Relaxed point defects in LuGeSe3 (R-3)

Each is one defect in a periodic cell, named by the atoms that it adds and removes. Nearby atoms may have rearranged, and its site needn't be the most stable one. Unless it was free, the lattice is the bulk crystal's, which may come from another functional.

One Se vacancy (Ge14Lu14Se41), relaxed in HSE06+D3(BJ):
69
Lattice="3.3289 9.6098 -6.5299 -6.6579 7.6878 6.5299 9.9868 1.922 6.5299" pbc="T T T"
Ge 3.1 10.042 -4.986
Se 1.07 5.842 -1.843
Se 4.437 7.789 -1.784
Se 1.14 9.602 -1.776
Se 7.812 9.59 -1.782
Se 4.329 11.511 -1.796
Se 1.074 13.544 -1.774
Ge 3.352 5.792 -1.189
Ge 6.607 11.517 -1.194
Ge -0.035 11.559 -1.157
Lu 0.104 3.959 -0.153
Lu 6.654 7.703 -0.059
Lu 3.294 13.478 -0.054
Lu -0.028 7.74 -0.028
Lu 3.312 9.628 0.051
Lu 9.994 9.62 0.077
Lu -0.036 15.407 0.088
Ge 3.29 5.782 1.161
Ge -0.018 11.555 1.192
Ge 6.638 11.571 1.159
Se 2.166 3.778 1.74
Se -1.024 5.711 1.726
Se 12.19 9.653 1.739
Se -1.116 17.375 1.705
Se 5.568 5.822 1.775
Se 2.141 7.742 1.778
Se 8.781 7.717 1.79
Se -1.132 9.558 1.797
Se 5.552 9.568 1.766
Se 2.266 11.582 1.779
Se 8.926 11.618 1.754
Se -1.178 13.502 1.82
Se 5.454 13.504 1.782
Se 2.216 15.322 1.794
Se 4.306 3.949 4.697
Se 7.725 1.881 4.797
Se 7.827 5.711 4.756
Se 1.173 5.753 4.775
Se -2.271 7.648 4.75
Se 4.368 7.649 4.761
Se -5.552 9.658 4.765
Se 1.105 9.694 4.769
Se 7.755 9.693 4.756
Se -2.155 11.517 4.758
Se 4.491 11.512 4.765
Se 1.046 13.424 4.766
Se 7.674 13.457 4.781
Se 4.429 15.458 4.768
Se 7.782 17.347 4.846
Ge 6.65 7.697 5.347
Ge -0.009 7.707 5.374
Ge 3.323 13.473 5.369
Lu 6.481 3.809 6.277
Lu -3.341 9.594 6.475
Lu 3.328 9.627 6.489
Lu 6.636 15.441 6.532
Lu 3.289 5.808 6.628
Lu -0.007 11.544 6.601
Lu 6.635 11.559 6.597
Ge -0.01 7.705 7.723
Ge 6.671 7.66 7.689
Ge 3.318 13.463 7.717
Se 5.618 5.619 8.244
Se 2.275 7.759 8.337
Se 5.504 9.613 8.31
Se -1.168 9.667 8.319
Se 2.222 11.465 8.318
Se 5.593 13.5 8.327
Ge 3.312 9.653 12.221
